Relaxed structures from a DFT study of the etch step (*O)3Si(OH) + HF(g) + H2O(g) → (*O)2SiF(OH) + *OH + H2O(g) (HF breaking the Si-O back bond, with H2O as the proton's relay) on amorphous SiO2 with 4.1 OH per nm²

They can include metastable forms and reference structures, such as a clean host or a free molecule. Learned potentials proposed many of the starting structures, and made any amorphous part.

A slab (FH15O61Si29), relaxed in r2SCAN+rVV10 with the first 34 atoms held:
106
Lattice="12.0481 0 0 -0.1842 12.0409 0 0 0 25" pbc="T T F"
H 6.495 8.504 6
H 1.397 2.37 6.221
H 5.891 4.253 6.189
H 11.44 11.547 6.235
O 0.269 11.591 6.618
O 0.771 2.226 6.933
O 8.161 3.645 7.092
H 10.633 4.226 7.212
Si 6.606 3.958 7.436
Si 6.571 8.685 7.449
Si 0.771 0.764 7.654
O 7.192 10.182 7.744
H 2.94 4.14 7.884
Si 9.444 3.98 8.027
O 5.941 2.668 8.148
O 7.549 7.546 8.092
O 5.076 8.57 8.086
O 2.237 0.405 8.21
O 6.488 5.182 8.481
O 9.145 0.083 8.704
O 11.695 0.874 8.784
O 9.067 5.368 8.81
O 3.884 10.753 8.875
O 9.703 2.679 8.951
Si 7.654 6.183 8.968
Si 7.948 10.878 9.001
Si 3.326 0.06 9.347
Si 10.2 1.178 9.301
Si 4.285 9.267 9.312
O 8.806 9.659 9.647
O 2.968 8.441 9.835
O 6.863 11.426 10.101
O 5.329 9.28 10.562
O 2.308 11.819 10.685
Si 3.024 4.293 9.329
O 3.016 5.888 9.458
O 4.466 1.167 9.664
Si 5.37 2.513 9.669
O 4.393 3.749 9.99
O 1.825 3.571 10.156
O 7.321 6.418 10.536
Si 2.854 7.018 10.57
O 6.531 2.616 10.808
O 10.354 1.093 10.901
Si 9.196 9.472 11.217
O 1.41 6.768 11.27
O 11.741 3.261 11.541
O 10.68 9.999 11.509
O 4.135 7.03 11.577
Si 1.302 3.31 11.667
O 9.004 7.956 11.709
Si 7.111 11.492 11.705
O 9.045 3.186 11.755
Si 10.45 2.363 11.91
Si 4.966 8.4 11.911
O 7.971 0.862 12.036
Si 7.617 2.436 12.005
Si 7.66 7.078 11.967
Si 2.003 0.267 12.141
O 8.173 10.355 12.101
O 1.974 1.918 12.255
O 0.326 11.789 12.38
O 6.41 7.993 12.49
O 1.707 4.563 12.645
Si 1.186 6.119 12.745
O 5.865 11.332 12.725
O 3.974 9.266 12.845
Si 11.409 10.58 12.829
O 7.949 6.044 13.166
O 11.727 6.124 13.346
O 2.767 11.635 13.276
O 10.71 1.845 13.403
O 0.222 9.329 13.382
O 7.139 2.77 13.512
O 1.969 7.185 13.699
O 10.338 11.236 13.875
H 2.975 2.372 14.022
Si 3.374 10.273 13.958
Si 1.168 8.452 14.373
Si 5.957 11.293 14.378
Si 10.315 0.711 14.49
H 8.038 10.479 14.599
Si 8.261 6.442 14.728
O 8.754 0.968 14.832
Si 11.212 6.572 14.848
O 9.724 7.168 14.752
O 6.212 0.757 14.931
Si 7.388 1.873 14.875
O 3.039 2.697 14.931
O 2.287 9.497 14.879
O 7.134 10.289 14.876
O 4.572 10.698 14.935
H 7.056 8.317 15.151
H 3.658 2.121 15.394
O 7.13 7.377 15.369
O 0.163 7.735 15.423
H 1.729 2.955 15.47
O 8.384 5.082 15.613
O 11.282 0.825 15.767
F 0.798 3.145 15.778
H 11.835 4.607 15.834
O 11.137 5.282 15.826
H 11.767 1.65 15.905
H 9.296 4.919 15.916
H 7.534 3.714 16.078
O 7.245 2.783 16.173

A slab (FH15O61Si29), relaxed in r2SCAN+rVV10 with the first 34 atoms held:
106
Lattice="12.0481 0 0 -0.1842 12.0409 0 0 0 25" pbc="T T F"
H 6.495 8.504 6
H 1.397 2.37 6.221
H 5.891 4.253 6.189
H 11.44 11.547 6.235
O 0.269 11.591 6.618
O 0.771 2.226 6.933
O 8.161 3.645 7.092
H 10.633 4.226 7.212
Si 6.606 3.958 7.436
Si 6.571 8.685 7.449
Si 0.771 0.764 7.654
O 7.192 10.182 7.744
H 2.94 4.14 7.884
Si 9.444 3.98 8.027
O 5.941 2.668 8.148
O 7.549 7.546 8.092
O 5.076 8.57 8.086
O 2.237 0.405 8.21
O 6.488 5.182 8.481
O 9.145 0.083 8.704
O 11.695 0.874 8.784
O 9.067 5.368 8.81
O 3.884 10.753 8.875
O 9.703 2.679 8.951
Si 7.654 6.183 8.968
Si 7.948 10.878 9.001
Si 3.326 0.06 9.347
Si 10.2 1.178 9.301
Si 4.285 9.267 9.312
O 8.806 9.659 9.647
O 2.968 8.441 9.835
O 6.863 11.426 10.101
O 5.329 9.28 10.562
O 2.308 11.819 10.685
Si 3.013 4.296 9.332
O 3.015 5.892 9.466
O 4.472 1.163 9.659
Si 5.367 2.514 9.671
O 4.383 3.745 9.987
O 1.801 3.602 10.157
O 7.317 6.422 10.534
Si 2.844 7.022 10.575
O 6.527 2.622 10.813
O 10.342 1.091 10.902
Si 9.2 9.472 11.213
O 1.398 6.796 11.278
O 10.688 9.996 11.48
O 11.726 3.267 11.553
O 4.124 7.034 11.591
Si 1.293 3.317 11.673
O 9.001 7.959 11.717
Si 7.108 11.486 11.706
O 9.039 3.175 11.781
Si 10.448 2.354 11.922
Si 4.963 8.404 11.909
O 7.956 0.858 12.046
Si 7.605 2.433 12.017
Si 7.658 7.079 11.962
Si 2.012 0.295 12.138
O 8.184 10.359 12.102
O 1.962 1.928 12.215
O 0.328 11.813 12.351
O 6.404 7.985 12.495
O 1.668 4.588 12.643
Si 1.153 6.132 12.745
O 5.868 11.3 12.729
Si 11.434 10.59 12.783
O 3.975 9.246 12.866
O 7.944 6.03 13.154
O 11.692 6.195 13.344
O 0.267 9.345 13.314
O 2.762 11.623 13.261
O 10.717 1.816 13.411
O 7.131 2.757 13.53
O 1.957 7.197 13.704
O 10.369 11.213 13.854
Si 3.371 10.287 13.957
H 3.767 6.641 14.441
Si 1.163 8.487 14.355
Si 5.962 11.258 14.382
Si 10.308 0.671 14.477
H 8.017 10.373 14.531
Si 8.244 6.408 14.715
O 8.761 0.95 14.83
Si 11.19 6.642 14.849
O 9.675 7.186 14.766
O 6.244 0.709 14.947
Si 7.386 1.845 14.88
O 2.293 9.5 14.886
O 7.124 10.222 14.865
O 4.575 10.672 14.941
O 4.095 5.98 15.065
H 6.996 8.236 15.172
O 7.048 7.284 15.358
O 0.121 7.827 15.402
H 4.89 6.345 15.475
O 8.404 5.051 15.597
H 2.792 5.404 15.665
O 11.256 0.719 15.782
H 9.307 4.912 15.93
F 1.899 5.076 15.862
O 11.176 5.369 15.859
H 7.558 3.675 16.083
H 0.009 5.043 16.098
O 7.297 2.742 16.195
H 11.13 1.414 16.43

A slab (FH15O61Si29), relaxed in r2SCAN+rVV10 with the first 34 atoms held:
106
Lattice="12.0481 0 0 -0.1842 12.0409 0 0 0 25" pbc="T T F"
H 6.495 8.504 6
H 1.397 2.37 6.221
H 5.891 4.253 6.189
H 11.44 11.547 6.235
O 0.269 11.591 6.618
O 0.771 2.226 6.933
O 8.161 3.645 7.092
H 10.633 4.226 7.212
Si 6.606 3.958 7.436
Si 6.571 8.685 7.449
Si 0.771 0.764 7.654
O 7.192 10.182 7.744
H 2.94 4.14 7.884
Si 9.444 3.98 8.027
O 5.941 2.668 8.148
O 7.549 7.546 8.092
O 5.076 8.57 8.086
O 2.237 0.405 8.21
O 6.488 5.182 8.481
O 9.145 0.083 8.704
O 11.695 0.874 8.784
O 9.067 5.368 8.81
O 3.884 10.753 8.875
O 9.703 2.679 8.951
Si 7.654 6.183 8.968
Si 7.948 10.878 9.001
Si 3.326 0.06 9.347
Si 10.2 1.178 9.301
Si 4.285 9.267 9.312
O 8.806 9.659 9.647
O 2.968 8.441 9.835
O 6.863 11.426 10.101
O 5.329 9.28 10.562
O 2.308 11.819 10.685
Si 3.016 4.294 9.329
O 3.014 5.891 9.451
O 4.471 1.164 9.658
Si 5.366 2.514 9.669
O 4.387 3.749 9.986
O 1.811 3.593 10.157
O 7.319 6.426 10.535
Si 2.851 7.017 10.565
O 6.527 2.616 10.809
O 10.343 1.098 10.903
Si 9.201 9.477 11.215
O 1.405 6.782 11.264
O 11.724 3.28 11.534
O 10.681 10 11.508
O 4.137 7.022 11.569
Si 1.291 3.307 11.668
O 8.998 7.966 11.725
Si 7.101 11.499 11.7
O 9.03 3.186 11.769
Si 10.443 2.372 11.912
Si 4.956 8.398 11.908
Si 7.6 2.438 12.017
Si 7.654 7.084 11.962
Si 2.013 0.275 12.148
O 7.957 0.863 12.05
O 8.167 10.357 12.105
O 1.94 1.91 12.217
O 0.343 11.766 12.39
O 6.403 7.992 12.5
O 1.682 4.573 12.645
Si 1.168 6.124 12.732
O 5.852 11.31 12.708
O 3.962 9.247 12.846
Si 11.404 10.586 12.836
O 7.948 6.042 13.158
O 11.693 6.122 13.321
O 2.778 11.615 13.268
O 10.714 1.86 13.405
O 0.163 9.31 13.419
O 7.107 2.769 13.521
O 1.928 7.186 13.708
O 10.315 11.26 13.848
Si 3.367 10.263 13.961
H 7.903 10.27 14.112
Si 1.138 8.458 14.4
Si 5.952 11.27 14.358
Si 10.304 0.731 14.49
Si 8.234 6.402 14.724
O 8.756 1.028 14.84
Si 11.208 6.541 14.829
O 9.705 7.14 14.795
O 7.196 10.28 14.777
O 6.232 0.71 14.936
Si 7.359 1.87 14.884
O 2.279 9.485 14.879
O 4.589 10.646 14.932
H 6.922 8.232 15.029
O 7.132 7.359 15.386
O 0.141 7.69 15.438
O 8.345 5.052 15.611
O 11.249 0.908 15.773
O 11.1 5.232 15.792
H 11.821 4.606 15.889
H 9.249 4.852 15.905
H 9.531 8.665 15.984
H 11.65 0.097 16.132
H 7.449 3.69 16.118
O 7.181 2.758 16.195
H 8.782 9.976 16.289
H 10.915 10.069 16.44
F 11.815 10.46 16.362
O 9.567 9.466 16.529

A slab (FH15O61Si29), relaxed in r2SCAN+rVV10 with the first 34 atoms held:
106
Lattice="12.0481 0 0 -0.1842 12.0409 0 0 0 25" pbc="T T F"
H 6.495 8.504 6
H 1.397 2.37 6.221
H 5.891 4.253 6.189
H 11.44 11.547 6.235
O 0.269 11.591 6.618
O 0.771 2.226 6.933
O 8.161 3.645 7.092
H 10.633 4.226 7.212
Si 6.606 3.958 7.436
Si 6.571 8.685 7.449
Si 0.771 0.764 7.654
O 7.192 10.182 7.744
H 2.94 4.14 7.884
Si 9.444 3.98 8.027
O 5.941 2.668 8.148
O 7.549 7.546 8.092
O 5.076 8.57 8.086
O 2.237 0.405 8.21
O 6.488 5.182 8.481
O 9.145 0.083 8.704
O 11.695 0.874 8.784
O 9.067 5.368 8.81
O 3.884 10.753 8.875
O 9.703 2.679 8.951
Si 7.654 6.183 8.968
Si 7.948 10.878 9.001
Si 3.326 0.06 9.347
Si 10.2 1.178 9.301
Si 4.285 9.267 9.312
O 8.806 9.659 9.647
O 2.968 8.441 9.835
O 6.863 11.426 10.101
O 5.329 9.28 10.562
O 2.308 11.819 10.685
Si 3.016 4.296 9.333
O 3.003 5.892 9.471
O 4.469 1.165 9.657
Si 5.362 2.514 9.664
O 4.39 3.751 9.987
O 1.814 3.589 10.159
O 7.313 6.419 10.532
Si 2.844 7.024 10.581
O 6.534 2.605 10.792
O 10.344 1.092 10.902
Si 9.199 9.469 11.216
O 1.405 6.805 11.298
O 11.73 3.277 11.533
O 10.678 9.999 11.522
O 4.131 7.03 11.585
Si 1.298 3.314 11.673
O 9 7.954 11.708
Si 7.106 11.484 11.703
O 9.039 3.179 11.752
Si 10.453 2.369 11.905
Si 4.966 8.402 11.909
Si 7.612 2.432 11.99
Si 7.659 7.072 11.961
Si 2.007 0.281 12.144
O 7.957 0.854 12.069
O 8.174 10.352 12.102
O 1.949 1.916 12.219
O 0.327 11.794 12.383
O 6.407 7.982 12.494
O 1.679 4.582 12.644
O 5.858 11.296 12.713
Si 1.159 6.13 12.761
Si 11.41 10.595 12.836
O 3.98 9.241 12.87
O 7.944 6.019 13.146
O 2.766 11.611 13.262
O 10.716 1.852 13.4
O 11.703 6.185 13.356
O 0.221 9.345 13.398
O 7.121 2.784 13.491
O 1.97 7.173 13.738
O 10.327 11.265 13.876
Si 3.371 10.274 13.965
Si 1.158 8.462 14.394
Si 5.963 11.26 14.362
Si 10.321 0.737 14.497
H 8.028 10.382 14.457
H 3.87 6.599 14.624
Si 8.27 6.392 14.71
O 9.688 7.19 14.746
Si 7.37 1.887 14.843
O 7.154 10.256 14.847
O 6.263 0.722 14.903
O 8.798 1.114 14.921
Si 11.189 6.595 14.878
O 2.295 9.489 14.893
O 4.585 10.677 14.938
H 5.324 6.803 15.223
H 7.113 8.292 15.183
O 4.472 6.337 15.332
O 7.083 7.33 15.314
O 0.141 7.766 15.44
O 8.507 5.081 15.6
H 4.664 4.934 15.654
O 11.316 0.771 15.763
H 7.918 4.312 15.782
F 4.826 3.99 15.912
O 11.246 5.318 15.856
H 10.363 4.962 16.043
O 7.187 2.885 16.106
H 6.275 3.255 16.179
H 11.39 1.569 16.29

A slab (FH13O60Si29), relaxed in r2SCAN+rVV10 with the first 34 atoms held:
103
Lattice="12.0481 0 0 -0.1842 12.0409 0 0 0 25" pbc="T T F"
H 6.495 8.504 6
H 1.397 2.37 6.221
H 5.891 4.253 6.189
H 11.44 11.547 6.235
O 0.269 11.591 6.618
O 0.771 2.226 6.933
O 8.161 3.645 7.092
H 10.633 4.226 7.212
Si 6.606 3.958 7.436
Si 6.571 8.685 7.449
Si 0.771 0.764 7.654
O 7.192 10.182 7.744
H 2.94 4.14 7.884
Si 9.444 3.98 8.027
O 5.941 2.668 8.148
O 7.549 7.546 8.092
O 5.076 8.57 8.086
O 2.237 0.405 8.21
O 6.488 5.182 8.481
O 9.145 0.083 8.704
O 11.695 0.874 8.784
O 9.067 5.368 8.81
O 3.884 10.753 8.875
O 9.703 2.679 8.951
Si 7.654 6.183 8.968
Si 7.948 10.878 9.001
Si 3.326 0.06 9.347
Si 10.2 1.178 9.301
Si 4.285 9.267 9.312
O 8.806 9.659 9.647
O 2.968 8.441 9.835
O 6.863 11.426 10.101
O 5.329 9.28 10.562
O 2.308 11.819 10.685
Si 2.953 4.266 9.353
O 2.968 5.865 9.491
Si 5.35 2.515 9.64
O 4.48 1.149 9.661
O 4.326 3.705 10.003
O 1.726 3.578 10.192
O 7.361 6.468 10.532
O 6.634 2.651 10.605
Si 2.86 7.02 10.586
O 10.252 1.018 10.903
Si 9.273 9.539 11.2
O 1.451 6.796 11.353
O 10.828 9.891 11.385
O 4.165 7.028 11.563
Si 1.289 3.246 11.733
Si 7.151 11.561 11.711
O 11.732 3.034 11.784
O 8.982 8.071 11.795
O 9.06 3.125 11.861
Si 4.982 8.402 11.911
Si 10.38 2.18 12.035
Si 7.521 2.58 11.96
Si 7.682 7.121 11.967
O 8.417 10.617 12.054
Si 2.068 0.278 12.156
O 7.669 1 12.224
O 2.061 1.903 12.25
O 0.374 11.792 12.329
O 6.419 7.993 12.508
O 1.673 4.531 12.673
Si 11.649 10.42 12.669
O 5.992 11.099 12.75
Si 1.208 6.088 12.795
O 4.001 9.231 12.884
O 0.63 9.237 13.05
O 7.97 6.001 13.092
O 6.765 3.334 13.17
H 6.92 4.29 13.17
O 2.822 11.612 13.278
O 11.733 6.176 13.352
O 10.405 1.467 13.479
O 2.04 7.055 13.829
O 10.655 10.849 13.886
Si 3.448 10.287 13.978
Si 1.3 8.442 14.302
Si 6.16 10.996 14.377
Si 10.715 0.303 14.55
H 8.06 9.825 14.554
Si 8.311 6.169 14.706
O 9.707 6.997 14.826
O 7.133 9.761 14.818
Si 11.268 6.633 14.87
O 2.37 9.492 14.912
O 4.676 10.715 14.939
O 6.908 0.325 15.011
O 0.047 0.721 15.288
H 7.971 3.976 15.285
O 8.573 4.722 15.331
H 6.973 7.893 15.256
O 0.098 7.967 15.28
O 7.118 6.954 15.446
O 9.493 0.196 15.602
O 11.526 5.457 15.947
H 0.313 0.234 16.069
Si 8.047 0.67 16.105
F 7.999 2.242 16.259
H 0.343 5.382 16.351
O 7.629 12.005 17.534
H 6.992 0.114 18.005
